Relaxed surfaces of La3Ni3Si (C2/m)

Miller indices refer to the conventional cell with roughly a = 11.2 Å, b = 4.0 Å, c = 14.6 Å, beta = 110.1°. A slab's termination, or an adsorbate's site, needn't be the most stable one. Unless it was free, the lattice is the bulk crystal's, which may come from another functional.

A (20-1) slab (12 La, 12 Ni and 4 Si atoms), relaxed in RPBE:
28
Lattice="4.0583 0 0 2.0292 13.8956 0 0 0 25.0913" pbc="T T F"
La 2.029 8.602 7.95
La 2.029 12.863 8.088
La 4.058 3.301 8.159
Ni 2.029 1.106 9.023
Si 2.029 5.501 9.04
Ni 4.058 6.597 8.999
Ni 4.058 10.562 8.988
Ni 2.029 3.356 10.247
Ni 4.058 12.819 10.237
Si 4.058 8.523 10.356
Ni 2.029 7.416 10.51
La 4.058 1.053 11.133
La 2.029 10.73 11.145
La 4.058 5.268 11.54
La 4.058 8.384 13.551
La 2.029 2.922 13.947
La 4.058 12.599 13.958
Ni 2.029 6.236 14.581
Si 4.058 5.129 14.735
Ni 2.029 10.297 14.844
Ni 4.058 0.833 14.854
Ni 4.058 3.09 16.103
Ni 4.058 7.055 16.093
Si 2.029 8.151 16.051
Ni 2.029 12.546 16.068
La 4.058 10.351 16.932
La 2.029 0.79 17.003
La 2.029 5.05 17.141

A (20-1) slab with O added as an adsorbate (24 La, 24 Ni, 1 O and 8 Si atoms), relaxed in RPBE with the first 28 atoms held:
57
Lattice="8.1167 0 0 2.0292 13.8956 0 0 0 25.0913" pbc="T T F"
La 2.029 8.602 6.7
La 6.088 8.602 6.7
La 2.029 12.863 6.838
La 6.088 12.863 6.838
La 4.058 3.301 6.909
La 8.117 3.301 6.909
Ni 4.058 6.597 7.749
Ni 8.117 6.597 7.749
Ni 4.058 10.562 7.738
Ni 8.117 10.562 7.738
Ni 2.029 1.106 7.773
Ni 6.088 1.106 7.773
Si 2.029 5.501 7.79
Si 6.088 5.501 7.79
Ni 2.029 3.356 8.997
Ni 6.088 3.356 8.997
Ni 4.058 12.819 8.987
Ni 8.117 12.819 8.987
Si 4.058 8.523 9.106
Si 8.117 8.523 9.106
Ni 2.029 7.416 9.26
Ni 6.088 7.416 9.26
La 4.058 1.053 9.883
La 8.117 1.053 9.883
La 2.029 10.73 9.895
La 6.088 10.73 9.895
La 4.058 5.268 10.29
La 8.117 5.268 10.29
La 4.061 8.384 12.274
La 8.116 8.372 12.28
La 4.055 12.597 12.64
La 8.118 12.6 12.647
La 2.009 2.981 12.69
La 6.116 2.982 12.686
Ni 2.024 6.254 13.406
Ni 6.099 6.256 13.406
Ni 4.058 0.809 13.459
Ni 8.121 0.831 13.468
Si 4.062 5.172 13.525
Ni 2.013 10.326 13.531
Ni 6.103 10.327 13.533
Si 8.119 5.17 13.595
Ni 4.064 3.025 14.625
Ni 4.061 7.187 14.741
Ni 8.122 3.052 14.787
Si 2.012 8.213 14.788
Si 6.111 8.213 14.789
Ni 2.022 12.565 14.77
Ni 6.087 12.569 14.771
Ni 8.12 7.121 14.867
La 2.004 0.772 15.649
La 6.111 0.791 15.646
La 4.061 10.399 15.636
La 8.118 10.422 15.666
La 2.223 5.171 16.193
La 5.897 5.174 16.192
O 4.058 5.197 17.324

A (20-1) slab with O added as an adsorbate (24 La, 24 Ni, 1 O and 8 Si atoms), relaxed in RPBE with the first 28 atoms held:
57
Lattice="8.1167 0 0 2.0292 13.8956 0 0 0 25.0913" pbc="T T F"
La 2.029 8.602 6.7
La 6.088 8.602 6.7
La 2.029 12.863 6.838
La 6.088 12.863 6.838
La 4.058 3.301 6.909
La 8.117 3.301 6.909
Ni 4.058 6.597 7.749
Ni 8.117 6.597 7.749
Ni 4.058 10.562 7.738
Ni 8.117 10.562 7.738
Ni 2.029 1.106 7.773
Ni 6.088 1.106 7.773
Si 2.029 5.501 7.79
Si 6.088 5.501 7.79
Ni 2.029 3.356 8.997
Ni 6.088 3.356 8.997
Ni 4.058 12.819 8.987
Ni 8.117 12.819 8.987
Si 4.058 8.523 9.106
Si 8.117 8.523 9.106
Ni 2.029 7.416 9.26
Ni 6.088 7.416 9.26
La 4.058 1.053 9.883
La 8.117 1.053 9.883
La 2.029 10.73 9.895
La 6.088 10.73 9.895
La 4.058 5.268 10.29
La 8.117 5.268 10.29
La 4.057 8.422 12.319
La 8.117 8.373 12.284
La 6.095 2.965 12.646
La 4.061 12.64 12.624
La 8.115 12.641 12.569
La 2.032 2.897 12.825
Ni 6.088 6.264 13.327
Ni 2.034 6.247 13.355
Si 8.122 5.15 13.494
Si 4.061 5.151 13.492
Ni 2.024 10.288 13.545
Ni 6.095 10.294 13.539
Ni 4.125 0.879 13.563
Ni 8.062 0.875 13.557
Ni 1.896 12.549 14.559
Ni 6.218 12.549 14.568
Ni 4.126 3.121 14.846
Ni 8.117 7.086 14.837
Si 2.041 8.174 14.799
Si 6.079 8.18 14.799
Ni 8.062 3.117 14.853
Ni 4.062 7.062 14.855
La 8.122 10.345 15.592
La 6.095 0.835 15.682
La 2.025 5.079 15.908
La 6.1 5.064 15.886
La 4.06 10.596 15.867
La 2.031 0.445 16.005
O 4.06 12.462 17.037

A (20-1) slab with O2H added as an adsorbate (1 H, 24 La, 24 Ni, 2 O and 8 Si atoms), relaxed in RPBE with the first 28 atoms held:
59
Lattice="8.1167 0 0 2.0292 13.8956 0 0 0 25.0913" pbc="T T F"
La 2.029 8.602 6.7
La 6.088 8.602 6.7
La 2.029 12.863 6.838
La 6.088 12.863 6.838
La 4.058 3.301 6.909
La 8.117 3.301 6.909
Ni 4.058 6.597 7.749
Ni 8.117 6.597 7.749
Ni 4.058 10.562 7.738
Ni 8.117 10.562 7.738
Ni 2.029 1.106 7.773
Ni 6.088 1.106 7.773
Si 2.029 5.501 7.79
Si 6.088 5.501 7.79
Ni 2.029 3.356 8.997
Ni 6.088 3.356 8.997
Ni 4.058 12.819 8.987
Ni 8.117 12.819 8.987
Si 4.058 8.523 9.106
Si 8.117 8.523 9.106
Ni 2.029 7.416 9.26
Ni 6.088 7.416 9.26
La 4.058 1.053 9.883
La 8.117 1.053 9.883
La 2.029 10.73 9.895
La 6.088 10.73 9.895
La 4.058 5.268 10.29
La 8.117 5.268 10.29
La 4.05 8.393 12.282
La 8.116 8.381 12.293
La 2.02 2.946 12.702
La 6.102 2.956 12.656
La 4.057 12.598 12.66
La 8.117 12.596 12.675
Ni 6.089 6.246 13.341
Ni 2.025 6.254 13.375
Ni 4.061 0.827 13.516
Ni 8.122 0.82 13.508
Si 8.119 5.145 13.535
Si 4.054 5.153 13.494
Ni 2.011 10.304 13.545
Ni 6.096 10.308 13.564
Ni 4.098 3.061 14.748
Ni 8.09 3.054 14.805
Ni 4.059 7.131 14.773
Si 2.01 8.171 14.81
Si 6.1 8.177 14.8
Ni 2.028 12.554 14.783
Ni 6.091 12.564 14.782
Ni 8.109 7.064 14.855
La 4.053 10.384 15.639
La 2.027 0.762 15.694
La 6.106 0.793 15.689
La 8.117 10.378 15.68
La 6.04 5.082 15.937
La 2.11 5.058 16.092
H 3.992 6.862 17.476
O 4.14 5.911 17.706
O 2.822 5.472 18.266

A (20-1) slab with O2H added as an adsorbate (1 H, 24 La, 24 Ni, 2 O and 8 Si atoms), relaxed in RPBE with the first 28 atoms held:
59
Lattice="8.1167 0 0 2.0292 13.8956 0 0 0 25.0913" pbc="T T F"
La 2.029 8.602 6.7
La 6.088 8.602 6.7
La 2.029 12.863 6.838
La 6.088 12.863 6.838
La 4.058 3.301 6.909
La 8.117 3.301 6.909
Ni 4.058 6.597 7.749
Ni 8.117 6.597 7.749
Ni 4.058 10.562 7.738
Ni 8.117 10.562 7.738
Ni 2.029 1.106 7.773
Ni 6.088 1.106 7.773
Si 2.029 5.501 7.79
Si 6.088 5.501 7.79
Ni 2.029 3.356 8.997
Ni 6.088 3.356 8.997
Ni 4.058 12.819 8.987
Ni 8.117 12.819 8.987
Si 4.058 8.523 9.106
Si 8.117 8.523 9.106
Ni 2.029 7.416 9.26
Ni 6.088 7.416 9.26
La 4.058 1.053 9.883
La 8.117 1.053 9.883
La 2.029 10.73 9.895
La 6.088 10.73 9.895
La 4.058 5.268 10.29
La 8.117 5.268 10.29
La 4.087 8.4 12.274
La 8.146 8.364 12.289
La 4.076 12.619 12.641
La 8.126 12.614 12.64
La 2.092 2.987 12.725
La 6.071 2.986 12.73
Ni 8.135 0.825 13.488
Si 4.087 5.189 13.52
Ni 2.054 6.232 13.463
Ni 6.12 6.231 13.462
Ni 2.053 10.321 13.533
Ni 6.107 10.346 13.522
Si 8.145 5.146 13.602
Ni 4.084 0.964 13.695
Ni 8.15 3.026 14.707
Ni 2.053 12.568 14.742
Ni 4.09 7.157 14.822
Ni 8.145 7.187 14.773
Si 2.071 8.21 14.797
Si 6.106 8.216 14.786
Ni 6.112 12.614 14.757
Ni 4.088 3.104 14.979
La 4.094 10.425 15.636
La 8.141 10.421 15.624
La 2.041 0.785 15.685
La 6.131 0.774 15.692
La 2.068 5.14 16.257
La 6.117 5.138 16.257
O 4.093 4.226 16.727
O 8.152 5.219 17.7
H 8.155 5.436 18.645

A (20-1) slab (24 La, 24 Ni and 8 Si atoms), relaxed in RPBE with the first 28 atoms held:
56
Lattice="8.1167 0 0 2.0292 13.8956 0 0 0 25.0913" pbc="T T F"
La 2.029 8.602 6.7
La 6.088 8.602 6.7
La 2.029 12.863 6.838
La 6.088 12.863 6.838
La 4.058 3.301 6.909
La 8.117 3.301 6.909
Ni 4.058 6.597 7.749
Ni 8.117 6.597 7.749
Ni 4.058 10.562 7.738
Ni 8.117 10.562 7.738
Ni 2.029 1.106 7.773
Ni 6.088 1.106 7.773
Si 2.029 5.501 7.79
Si 6.088 5.501 7.79
Ni 2.029 3.356 8.997
Ni 6.088 3.356 8.997
Ni 4.058 12.819 8.987
Ni 8.117 12.819 8.987
Si 4.058 8.523 9.106
Si 8.117 8.523 9.106
Ni 2.029 7.416 9.26
Ni 6.088 7.416 9.26
La 4.058 1.053 9.883
La 8.117 1.053 9.883
La 2.029 10.73 9.895
La 6.088 10.73 9.895
La 4.058 5.268 10.29
La 8.117 5.268 10.29
La 4.065 8.384 12.297
La 8.129 8.385 12.297
La 2.041 2.931 12.693
La 6.102 2.935 12.688
La 4.062 12.605 12.695
La 8.124 12.61 12.695
Ni 2.042 6.244 13.327
Ni 6.102 6.241 13.329
Si 4.073 5.137 13.487
Si 8.133 5.137 13.487
Ni 4.072 0.844 13.592
Ni 8.128 0.84 13.573
Ni 2.036 10.302 13.575
Ni 6.095 10.302 13.583
Ni 4.07 7.063 14.842
Ni 8.13 7.06 14.849
Si 2.041 8.157 14.804
Si 6.1 8.158 14.799
Ni 2.038 12.558 14.8
Ni 6.098 12.558 14.798
Ni 4.077 3.101 14.854
Ni 8.137 3.095 14.853
La 2.041 0.798 15.742
La 6.105 0.803 15.739
La 4.069 10.361 15.667
La 8.13 10.364 15.67
La 2.052 5.055 15.896
La 6.111 5.061 15.891
